Relaxed structures: I4/mmm WSi2(101) on R3m MoS2(0001)

4 cells of WSi2(101) on 6 of MoS2(0001), with [010] along [1-210]; the film is strained by −0.8% and −2.0% in the plane and +0.9% along its normal. The learned potential PET-MAD placed the film on the substrate, for up to three pairs of terminations. DFT then relaxed up to 6 Å on each side of the interface, with the rest of the substrate held and the rest of the film rigid, and the same atoms of each slab alone.

The strained slab of I4/mmm WSi2(101) alone (32 Si and 16 W atoms), relaxed in r2SCAN+rVV10:
48
Lattice="3.1776 0 0 0 16.5111 0 0 0 24" pbc="T T F"
Si 1.57 0.008 6.601
Si 3.159 4.136 6.602
Si 1.57 8.264 6.602
Si 3.159 12.392 6.601
W 1.57 2.396 7.582
W 3.159 6.524 7.582
W 1.57 10.652 7.582
W 3.159 14.779 7.582
Si 3.159 0.653 8.469
Si 1.57 4.78 8.469
Si 3.159 8.909 8.469
Si 1.57 13.036 8.469
Si 3.159 3.02 9.486
Si 1.57 7.148 9.486
Si 3.159 11.275 9.486
Si 1.57 15.403 9.486
W 1.57 1.246 10.514
W 3.159 5.374 10.514
W 1.57 9.502 10.514
W 3.159 13.63 10.514
Si 1.57 3.604 11.493
Si 3.159 7.732 11.493
Si 1.57 11.86 11.493
Si 3.159 15.988 11.493
Si 3.158 1.832 12.5
Si 1.57 5.96 12.5
Si 3.158 10.088 12.5
Si 1.57 14.215 12.5
W 1.569 0.067 13.469
W 3.158 4.195 13.469
W 1.569 8.323 13.469
W 3.158 12.45 13.469
Si 1.571 2.432 14.504
Si 3.159 6.56 14.504
Si 1.571 10.688 14.504
Si 3.159 14.815 14.504
Si 3.16 0.668 15.506
Si 1.572 4.796 15.506
Si 3.16 8.924 15.506
Si 1.572 13.052 15.506
W 3.16 3.04 16.407
W 1.571 7.168 16.407
W 3.16 11.295 16.407
W 1.571 15.423 16.407
Si 1.572 1.29 17.374
Si 3.161 5.418 17.374
Si 1.572 9.546 17.374
Si 3.161 13.673 17.374
